Relaxed surfaces of Nb3Al2N (P4132)

Miller indices refer to the conventional cell with roughly a = 7.1 Å. A slab's termination, or an adsorbate's site, needn't be the most stable one. Unless it was free, the lattice is the bulk crystal's, which may come from another functional.

A (211) slab (24 Al, 12 N and 36 Nb atoms), relaxed in RPBE:
72
Lattice="10.0294 0 0 0 12.2835 0 0 0 23.4151" pbc="T T F"
Nb 8.175 10.695 7.61
Al 9.193 1.201 7.675
Nb 7.192 3.16 7.791
Nb 1.248 11.628 7.93
N 6.217 10.792 8.005
Al 10.005 3.786 8.107
Al 8.213 7.948 8.298
Nb 5.394 8.508 8.294
Al 2.574 9.074 8.592
Nb 4.284 11.336 8.552
Al 2.54 4.247 8.692
N 2.624 0.47 8.776
N 5.159 6.567 8.837
Nb 6.677 0.521 8.928
Nb 0.783 6.635 8.88
Al 8.233 5.413 9.139
Nb 4.125 1.811 9.414
Al 0.049 9.5 9.379
N 6.21 2.572 9.514
Nb 5.475 4.673 9.531
Nb 1.238 1.822 9.87
Al 9.319 11.983 9.858
Nb 7.063 10.089 10.032
Nb 3.368 6.714 10.115
Nb 8.36 2.555 10.241
Nb 6.28 7.367 10.584
Nb 2.106 11.401 10.583
Al 4.256 9.488 10.668
N 1.259 6.641 10.912
Nb 0.373 4.57 10.955
Al 3.192 3.801 11.226
Nb 9.209 7.311 11.183
Al 4.988 11.988 11.164
Al 7.529 0.146 11.741
N 0.117 2.559 11.708
Nb 5.807 2.559 11.708
Al 7.529 4.972 11.674
Nb 1.693 8.701 11.708
N 7.62 8.701 11.708
Al 3.192 1.317 12.189
Nb 9.209 10.091 12.232
Al 4.988 5.413 12.251
Nb 0.373 0.548 12.46
N 1.259 10.761 12.503
Al 4.256 7.913 12.747
Nb 2.106 6.001 12.832
Nb 6.28 10.035 12.831
Nb 8.36 2.563 13.174
Nb 3.368 10.687 13.3
Nb 7.063 7.312 13.383
Nb 1.238 3.297 13.545
Al 9.319 5.419 13.558
Nb 5.475 0.445 13.884
N 6.21 2.546 13.901
Nb 4.125 3.307 14.001
Al 0.049 7.902 14.036
Al 8.233 11.989 14.276
Nb 6.677 4.597 14.487
Nb 0.783 10.767 14.535
N 2.624 4.648 14.639
N 5.159 10.835 14.578
Al 2.54 0.871 14.723
Al 2.574 8.328 14.823
Nb 4.284 6.066 14.863
Nb 5.394 8.893 15.121
Al 8.213 9.454 15.117
Al 10.005 1.332 15.308
N 6.217 6.609 15.41
Nb 1.248 5.774 15.485
Nb 7.192 1.958 15.624
Al 9.193 3.917 15.74
Nb 8.175 6.706 15.805

A (211) slab with H added as an adsorbate (24 Al, 1 H, 12 N and 36 Nb atoms), relaxed in RPBE with the first 39 atoms held:
73
Lattice="10.0294 0 0 0 12.2835 0 0 0 23.4151" pbc="T T F"
Al 9.193 1.201 6.425
Nb 8.175 10.695 6.36
Nb 7.192 3.16 6.541
Nb 1.248 11.628 6.68
N 6.217 10.792 6.755
Al 10.005 3.786 6.857
Al 8.213 7.948 7.048
Nb 5.394 8.508 7.044
Al 2.574 9.074 7.342
Nb 4.284 11.336 7.302
Al 2.54 4.247 7.442
N 2.624 0.47 7.526
Nb 0.783 6.635 7.63
N 5.159 6.567 7.587
Nb 6.677 0.521 7.678
Al 8.233 5.413 7.889
Al 0.049 9.5 8.129
Nb 4.125 1.811 8.164
N 6.21 2.572 8.264
Nb 5.475 4.673 8.281
Nb 1.238 1.822 8.62
Al 9.319 11.983 8.608
Nb 7.063 10.089 8.782
Nb 3.368 6.714 8.865
Nb 8.36 2.555 8.991
Nb 6.28 7.367 9.334
Nb 2.106 11.401 9.333
Al 4.256 9.488 9.418
Nb 0.373 4.57 9.705
N 1.259 6.641 9.662
Nb 9.209 7.311 9.933
Al 4.988 11.988 9.914
Al 3.192 3.801 9.976
Al 7.529 4.972 10.424
Al 7.529 0.146 10.491
N 0.117 2.559 10.458
Nb 5.807 2.559 10.458
Nb 1.693 8.701 10.458
N 7.62 8.701 10.458
Al 3.193 1.321 10.943
Al 4.986 5.415 11.009
Nb 9.208 10.093 10.976
Nb 0.373 0.55 11.206
N 1.257 10.763 11.249
Al 4.255 7.913 11.503
Nb 2.102 6.003 11.593
Nb 6.283 10.032 11.583
Nb 8.358 2.553 11.918
Nb 3.368 10.686 12.046
Nb 7.051 7.305 12.139
Nb 1.24 3.315 12.318
Al 9.31 5.422 12.291
Nb 5.474 0.447 12.634
N 6.209 2.547 12.654
Nb 4.124 3.326 12.764
Al 0.039 7.903 12.758
Al 8.226 11.976 13.018
Nb 6.688 4.602 13.246
Nb 0.777 10.765 13.279
N 5.158 10.835 13.329
N 2.627 4.663 13.417
Al 2.549 0.871 13.478
Nb 4.29 6.082 13.628
Al 2.573 8.335 13.568
Nb 5.4 8.899 13.871
Al 8.221 9.441 13.861
Al 10.01 1.298 14.047
N 6.252 6.602 14.147
Nb 1.161 5.812 14.264
Nb 7.188 1.942 14.369
Al 9.19 3.845 14.411
Nb 8.286 6.655 14.588
H 9.973 6.574 15.654

A (211) slab with H added as an adsorbate (24 Al, 1 H, 12 N and 36 Nb atoms), relaxed in RPBE with the first 39 atoms held:
73
Lattice="10.0294 0 0 0 12.2835 0 0 0 23.4151" pbc="T T F"
Al 9.193 1.201 6.425
Nb 8.175 10.695 6.36
Nb 7.192 3.16 6.541
Nb 1.248 11.628 6.68
N 6.217 10.792 6.755
Al 10.005 3.786 6.857
Al 8.213 7.948 7.048
Nb 5.394 8.508 7.044
Al 2.574 9.074 7.342
Nb 4.284 11.336 7.302
Al 2.54 4.247 7.442
N 2.624 0.47 7.526
Nb 0.783 6.635 7.63
N 5.159 6.567 7.587
Nb 6.677 0.521 7.678
Al 8.233 5.413 7.889
Al 0.049 9.5 8.129
Nb 4.125 1.811 8.164
N 6.21 2.572 8.264
Nb 5.475 4.673 8.281
Nb 1.238 1.822 8.62
Al 9.319 11.983 8.608
Nb 7.063 10.089 8.782
Nb 3.368 6.714 8.865
Nb 8.36 2.555 8.991
Nb 6.28 7.367 9.334
Nb 2.106 11.401 9.333
Al 4.256 9.488 9.418
Nb 0.373 4.57 9.705
N 1.259 6.641 9.662
Nb 9.209 7.311 9.933
Al 4.988 11.988 9.914
Al 3.192 3.801 9.976
Al 7.529 4.972 10.424
Al 7.529 0.146 10.491
N 0.117 2.559 10.458
Nb 5.807 2.559 10.458
Nb 1.693 8.701 10.458
N 7.62 8.701 10.458
Al 3.19 1.316 10.938
Al 4.99 5.412 11.006
Nb 9.209 10.089 10.982
Nb 0.376 0.55 11.208
N 1.26 10.762 11.249
Al 4.259 7.913 11.497
Nb 2.108 6.012 11.58
Nb 6.279 10.032 11.581
Nb 8.36 2.569 11.932
Nb 7.068 7.307 12.13
Nb 3.372 10.689 12.053
Nb 1.248 3.288 12.282
Al 9.325 5.417 12.304
Nb 5.479 0.443 12.641
N 6.215 2.547 12.66
Nb 4.123 3.291 12.772
Al 0.05 7.902 12.783
Al 8.244 11.978 13.019
Nb 6.684 4.603 13.257
Nb 0.792 10.757 13.283
N 5.166 10.834 13.329
N 2.599 4.663 13.351
Al 2.542 0.869 13.468
Nb 4.288 6.06 13.627
Al 2.577 8.322 13.57
Nb 5.382 8.883 13.867
Al 8.218 9.454 13.864
Al 10.013 1.323 14.055
N 6.237 6.649 14.149
Nb 1.243 5.779 14.237
H 5.03 4.246 14.321
Nb 7.23 1.918 14.367
Al 9.199 3.918 14.491
Nb 8.197 6.706 14.556

A (211) slab with H added as an adsorbate (24 Al, 1 H, 12 N and 36 Nb atoms), relaxed in RPBE with the first 39 atoms held:
73
Lattice="10.0294 0 0 0 12.2835 0 0 0 23.4151" pbc="T T F"
Al 9.193 1.201 6.425
Nb 8.175 10.695 6.36
Nb 7.192 3.16 6.541
Nb 1.248 11.628 6.68
N 6.217 10.792 6.755
Al 10.005 3.786 6.857
Al 8.213 7.948 7.048
Nb 5.394 8.508 7.044
Al 2.574 9.074 7.342
Nb 4.284 11.336 7.302
Al 2.54 4.247 7.442
N 2.624 0.47 7.526
Nb 0.783 6.635 7.63
N 5.159 6.567 7.587
Nb 6.677 0.521 7.678
Al 8.233 5.413 7.889
Al 0.049 9.5 8.129
Nb 4.125 1.811 8.164
N 6.21 2.572 8.264
Nb 5.475 4.673 8.281
Nb 1.238 1.822 8.62
Al 9.319 11.983 8.608
Nb 7.063 10.089 8.782
Nb 3.368 6.714 8.865
Nb 8.36 2.555 8.991
Nb 6.28 7.367 9.334
Nb 2.106 11.401 9.333
Al 4.256 9.488 9.418
Nb 0.373 4.57 9.705
N 1.259 6.641 9.662
Nb 9.209 7.311 9.933
Al 4.988 11.988 9.914
Al 3.192 3.801 9.976
Al 7.529 4.972 10.424
Al 7.529 0.146 10.491
N 0.117 2.559 10.458
Nb 5.807 2.559 10.458
Nb 1.693 8.701 10.458
N 7.62 8.701 10.458
Al 3.188 1.32 10.941
Al 4.988 5.412 11.002
Nb 9.204 10.091 10.983
Nb 0.362 0.542 11.178
N 1.256 10.76 11.251
Al 4.255 7.913 11.496
Nb 2.11 6.002 11.583
Nb 6.28 10.034 11.583
Nb 8.375 2.572 11.934
Nb 7.059 7.314 12.132
Nb 3.367 10.687 12.051
Al 9.32 5.44 12.284
Nb 1.22 3.291 12.351
Nb 5.464 0.445 12.636
N 6.23 2.548 12.643
Nb 4.134 3.295 12.768
Al 0.052 7.909 12.785
Al 8.212 11.975 13.019
Nb 6.673 4.607 13.233
Nb 0.778 10.767 13.281
N 5.154 10.832 13.331
N 2.632 4.648 13.397
Al 2.561 0.868 13.481
Nb 4.285 6.065 13.611
Al 2.576 8.325 13.572
Nb 5.392 8.89 13.871
Al 8.212 9.452 13.87
Al 0.001 1.285 13.967
Nb 1.242 5.771 14.23
N 6.214 6.618 14.161
Nb 7.169 1.959 14.39
Al 9.174 3.968 14.46
Nb 8.173 6.71 14.551
H 8.907 2.186 15.315
